Relaxed structures: R-3 CaSnO3(10-14) on I41/a BaWO4(001)

2 cells of CaSnO3(10-14) on 3 of BaWO4(001), with [1-210] along [100]; the film is strained by +3.4% and +1.9% in the plane and −2.1% along its normal. The learned potential PET-MAD placed the film on the substrate, for up to three pairs of terminations. DFT then relaxed up to 6 Å on each side of the interface, with the rest of the substrate held and the rest of the film rigid, and the same atoms of each slab alone.

The interface (18 Ba, 28 Ca, 156 O, 28 Sn and 18 W atoms), relaxed in r2SCAN+rVV10:
248
Lattice="5.609 0 0 0 16.8271 0 0 0 51.84" pbc="T T F"
O 4.385 2.014 6.652
O 1.208 3.602 6.651
O 4.385 7.623 6.652
O 1.208 9.211 6.651
O 4.385 13.232 6.652
O 1.208 14.82 6.651
Ba 2.805 -0.002 7.572
Ba 2.805 5.607 7.572
Ba 2.805 11.217 7.572
W 5.605 2.802 7.656
W 5.605 8.411 7.656
W 5.605 14.021 7.656
O 0.81 1.493 8.591
O 4.795 4.106 8.602
O 0.81 7.102 8.591
O 4.795 9.715 8.602
O 0.81 12.711 8.591
O 4.795 15.324 8.602
O 3.533 1.507 9.727
O 2.076 4.098 9.726
O 3.533 7.116 9.727
O 2.076 9.707 9.726
O 3.533 12.725 9.727
O 2.076 15.316 9.726
Ba 0.001 0 10.713
W 2.805 2.803 10.715
Ba 0.001 5.609 10.713
W 2.805 8.412 10.715
Ba 0.001 11.218 10.713
W 2.805 14.021 10.715
O 1.509 2.088 11.713
O 4.1 3.521 11.713
O 1.509 7.697 11.713
O 4.1 9.13 11.713
O 1.509 13.306 11.713
O 4.1 14.739 11.713
O 4.1 0.717 12.853
O 1.509 4.892 12.853
O 4.1 6.326 12.853
O 1.509 10.501 12.853
O 4.1 11.935 12.853
O 1.509 16.11 12.853
W 2.804 0 13.853
Ba 0 2.804 13.853
W 2.804 5.609 13.853
Ba 0 8.414 13.853
W 2.804 11.218 13.853
Ba 0 14.023 13.853
O 2.088 1.295 14.853
O 3.521 4.314 14.853
O 2.088 6.904 14.853
O 3.521 9.923 14.853
O 2.088 12.514 14.853
O 3.521 15.532 14.853
O 4.892 1.295 15.993
O 0.717 4.314 15.993
O 4.892 6.904 15.993
O 0.717 9.923 15.993
O 4.892 12.514 15.993
O 0.717 15.532 15.993
W 0 0 16.993
Ba 2.804 2.804 16.993
W 0 5.609 16.993
Ba 2.804 8.414 16.993
W 0 11.218 16.993
Ba 2.804 14.023 16.993
O 1.295 0.717 17.993
O 4.314 4.892 17.993
O 1.295 6.326 17.993
O 4.314 10.501 17.993
O 1.295 11.935 17.993
O 4.314 16.11 17.993
O 4.314 2.088 19.133
O 1.295 3.521 19.133
O 4.314 7.697 19.133
O 1.295 9.13 19.133
O 4.314 13.306 19.133
O 1.295 14.739 19.133
Ba 2.8 0.066 20.067
W 5.596 2.824 20.128
W 5.595 8.436 20.141
W 5.601 14.047 20.118
Ba 2.753 5.573 20.174
Ba 2.774 11.182 20.229
O 4.935 4.205 21.039
O 4.921 9.764 21.13
O 4.912 15.332 21.122
O 0.734 1.578 21.16
O 0.701 7.183 21.182
O 0.674 12.755 21.153
O 3.614 1.751 21.918
O 2.229 15.629 22.231
O 3.41 6.97 22.349
O 2.102 3.994 22.448
O 2.104 9.675 22.569
O 3.159 12.984 22.954
Ba 5.447 0.172 23.294
W 2.873 2.596 23.299
Ba 5.549 5.23 23.344
W 2.529 8.127 23.376
Ba 0.055 11.58 23.393
W 2.514 14.53 23.575
O 2.12 1.178 24.07
O 4.438 2.9 24.158
O 1.127 7.362 24.172
O 0.861 14.419 24.243
O 3.637 8.43 24.736
O 3.598 15.419 24.713
O 1.55 3.682 25.125
O 1.399 11.847 25.499
O 0.176 0.839 25.894
O 4.504 4.817 26.028
O 4.409 12.789 26.014
Sn 5.416 2.812 26.16
O 0.363 9.266 26.203
Ca 5.402 7.038 26.325
Ca 2.448 0.389 26.447
Ca 5.306 14.937 26.352
Ca 2.508 8.762 26.747
Sn 5.424 11.074 26.673
Sn 2.624 4.334 26.794
O 3.55 2.438 27.009
Sn 2.582 12.602 26.967
O 1.896 6.291 27.054
O 1.868 14.579 27.079
O 3.529 10.71 27.342
O 0.966 3.336 27.756
O 4.18 7.618 28.143
O 0.996 11.738 28.122
O 4.192 16.01 28.089
O 1.572 0.13 28.796
O 3.215 4.665 28.805
O 3.302 13.138 28.838
O 1.583 8.501 28.926
Sn 2.553 15.069 29.035
Sn 2.539 6.591 29.074
Ca 2.546 2.23 29.246
Ca 2.564 10.551 29.442
Ca 5.352 4.115 29.535
Ca 5.344 12.619 29.699
Sn 5.346 16.556 29.733
Sn 5.343 8.109 29.776
O 4.675 1.678 30.012
O 0.701 6.202 29.963
O 4.705 10.073 30.046
O 0.73 14.679 29.966
O 3.692 7.117 30.708
O 3.692 15.53 30.708
O 1.367 3.048 31.056
O 1.367 11.461 31.056
O 0.391 0.07 31.737
O 0.391 8.484 31.737
O 4.364 3.953 31.791
O 4.364 12.367 31.791
Sn 5.331 2.034 31.999
Sn 5.331 10.447 31.999
Ca 5.332 6.056 32.195
Ca 5.332 14.47 32.195
Ca 2.529 7.956 32.483
Ca 2.529 16.37 32.483
Sn 2.53 3.564 32.68
Sn 2.53 11.978 32.68
O 3.497 1.644 32.887
O 1.861 5.529 32.943
O 3.497 10.058 32.887
O 1.861 13.943 32.943
O 0.887 2.55 33.623
O 0.887 10.964 33.623
O 4.171 6.895 33.971
O 4.171 15.309 33.971
O 3.195 3.917 34.651
O 1.559 7.8 34.706
O 3.195 12.331 34.651
O 1.559 16.214 34.706
Sn 2.526 5.881 34.913
Sn 2.526 14.294 34.913
Ca 2.528 1.49 35.11
Ca 2.528 9.903 35.11
Ca 5.333 3.39 35.397
Ca 5.333 11.804 35.397
Sn 5.335 7.412 35.594
Sn 5.335 15.825 35.594
O 0.692 5.492 35.801
O 0.692 13.905 35.801
O 4.666 0.963 35.857
O 4.666 9.377 35.857
O 3.692 6.398 36.537
O 3.692 14.811 36.537
O 1.367 2.329 36.885
O 1.367 10.742 36.885
O 4.364 3.234 37.62
O 0.391 7.765 37.566
O 4.364 11.648 37.62
O 0.391 16.178 37.566
Sn 5.331 1.315 37.828
Sn 5.331 9.728 37.828
Ca 5.332 5.337 38.024
Ca 5.332 13.751 38.024
Ca 2.529 7.237 38.311
Ca 2.529 15.651 38.311
Sn 2.53 2.845 38.509
Sn 2.53 11.259 38.509
O 3.497 0.925 38.716
O 3.497 9.339 38.716
O 1.861 4.81 38.771
O 1.861 13.224 38.771
O 0.887 1.831 39.451
O 0.887 10.245 39.451
O 4.171 6.176 39.799
O 4.171 14.59 39.799
O 3.181 3.206 40.47
O 3.181 11.62 40.47
O 1.557 7.061 40.572
O 1.557 15.474 40.572
Sn 2.52 5.155 40.75
Sn 2.52 13.569 40.75
Ca 2.519 0.745 40.934
Ca 2.519 9.159 40.934
Ca 5.297 2.637 41.167
Ca 5.297 11.051 41.167
Sn 5.314 6.68 41.448
Sn 5.314 15.094 41.448
O 0.663 4.756 41.623
O 0.663 13.17 41.623
O 4.655 0.205 41.673
O 4.655 8.619 41.673
O 3.676 5.687 42.392
O 3.676 14.101 42.392
O 1.273 1.638 42.559
O 1.273 10.051 42.559
O 4.293 2.539 43.386
O 4.293 10.953 43.386
O 0.324 6.995 43.478
O 0.324 15.409 43.478
Sn 5.273 0.637 43.66
Sn 5.273 9.05 43.66
Ca 5.467 4.451 43.788
Ca 5.467 12.864 43.788
Ca 2.461 6.566 44.088
Ca 2.461 14.98 44.088
Sn 2.404 2.137 44.188
Sn 2.404 10.55 44.188
O 3.407 0.239 44.38
O 3.407 8.653 44.38
O 1.991 4.111 44.506
O 1.991 12.525 44.506
O 0.835 1.27 45.16
O 0.835 9.684 45.16

The strained slab of R-3 CaSnO3(10-14) alone (28 Ca, 84 O and 28 Sn atoms), relaxed in r2SCAN+rVV10:
140
Lattice="5.609 0 0 0 16.8271 0 0 0 33.6" pbc="T T F"
O 1.412 3.618 6.905
O 1.412 12.031 6.905
O 0.263 0.786 7.561
O 0.263 9.199 7.561
O 4.453 4.638 7.678
O 4.453 13.051 7.679
Sn 5.458 2.751 7.878
Sn 5.459 11.164 7.878
Ca 5.393 6.728 7.964
Ca 5.393 15.141 7.964
Ca 2.392 0.434 8.27
Ca 2.392 8.847 8.27
Sn 2.589 4.241 8.401
Sn 2.589 12.655 8.401
O 1.921 6.294 8.578
O 1.92 14.707 8.578
O 3.571 2.343 8.673
O 3.571 10.757 8.673
O 0.974 3.242 9.503
O 0.974 11.655 9.503
O 4.182 7.605 9.664
O 4.182 16.019 9.664
O 1.581 0.124 10.434
O 3.199 4.679 10.384
O 1.582 8.538 10.434
O 3.2 13.093 10.384
Sn 2.542 6.616 10.604
Sn 2.542 15.029 10.604
Ca 2.56 2.24 10.894
Ca 2.56 10.654 10.895
Ca 5.334 4.132 11.127
Ca 5.334 12.546 11.128
Sn 5.335 8.136 11.306
Sn 5.335 16.55 11.306
O 0.692 6.233 11.477
O 0.692 14.647 11.477
O 4.673 1.667 11.586
O 4.673 10.081 11.586
O 3.683 7.117 12.254
O 3.683 15.53 12.254
O 1.358 3.048 12.602
O 1.358 11.461 12.602
O 0.382 0.07 13.282
O 4.355 3.953 13.337
O 0.382 8.484 13.282
O 4.355 12.367 13.337
Sn 5.322 2.034 13.544
Sn 5.322 10.447 13.544
Ca 5.323 6.056 13.741
Ca 5.323 14.47 13.741
Ca 2.519 7.957 14.028
Ca 2.519 16.37 14.028
Sn 2.522 3.565 14.226
Sn 2.522 11.978 14.226
O 3.488 1.644 14.432
O 3.488 10.058 14.432
O 1.852 5.53 14.488
O 1.852 13.943 14.488
O 0.878 2.551 15.168
O 0.878 10.964 15.168
O 4.162 6.895 15.516
O 4.162 15.309 15.516
O 3.186 3.918 16.197
O 3.186 12.331 16.197
O 1.55 7.801 16.251
O 1.55 16.214 16.251
Sn 2.518 5.881 16.459
Sn 2.518 14.295 16.459
Ca 2.519 1.49 16.655
Ca 2.519 9.904 16.655
Ca 5.324 3.39 16.942
Ca 5.324 11.804 16.942
Sn 5.326 7.412 17.14
Sn 5.326 15.825 17.14
O 0.683 5.492 17.347
O 0.683 13.905 17.347
O 4.657 0.963 17.402
O 4.657 9.377 17.402
O 3.683 6.398 18.083
O 3.683 14.811 18.083
O 1.358 2.329 18.43
O 1.358 10.742 18.43
O 0.382 7.765 19.111
O 0.382 16.178 19.111
O 4.355 3.234 19.165
O 4.355 11.648 19.165
Sn 5.322 1.315 19.373
Sn 5.322 9.728 19.373
Ca 5.323 5.337 19.57
Ca 5.323 13.751 19.57
Ca 2.519 7.237 19.857
Ca 2.519 15.651 19.857
Sn 2.522 2.846 20.054
Sn 2.522 11.259 20.054
O 3.488 0.925 20.261
O 1.852 4.811 20.317
O 3.488 9.339 20.261
O 1.852 13.224 20.317
O 0.878 1.832 20.997
O 0.878 10.245 20.997
O 4.162 6.176 21.345
O 4.162 14.59 21.345
O 3.172 3.206 22.015
O 3.172 11.62 22.015
O 1.548 7.061 22.118
O 1.548 15.474 22.118
Sn 2.511 5.155 22.296
Sn 2.511 13.569 22.296
Ca 2.51 0.746 22.48
Ca 2.51 9.159 22.48
Ca 5.288 2.637 22.712
Ca 5.288 11.051 22.712
Sn 5.305 6.68 22.994
Sn 5.305 15.094 22.994
O 4.646 0.206 23.219
O 0.654 4.756 23.169
O 4.646 8.619 23.219
O 0.654 13.17 23.169
O 3.667 5.688 23.938
O 3.667 14.101 23.938
O 1.264 1.638 24.105
O 1.264 10.051 24.105
O 4.285 2.539 24.931
O 4.285 10.953 24.931
O 0.315 6.996 25.024
O 0.315 15.409 25.024
Sn 5.264 0.637 25.206
Sn 5.264 9.05 25.206
Ca 5.458 4.451 25.333
Ca 5.458 12.865 25.333
Ca 2.452 6.566 25.634
Ca 2.452 14.98 25.634
Sn 2.395 2.137 25.733
Sn 2.395 10.551 25.733
O 3.398 0.239 25.926
O 3.398 8.653 25.926
O 1.982 4.112 26.052
O 1.982 12.525 26.052
O 0.826 1.27 26.705
O 0.826 9.684 26.705
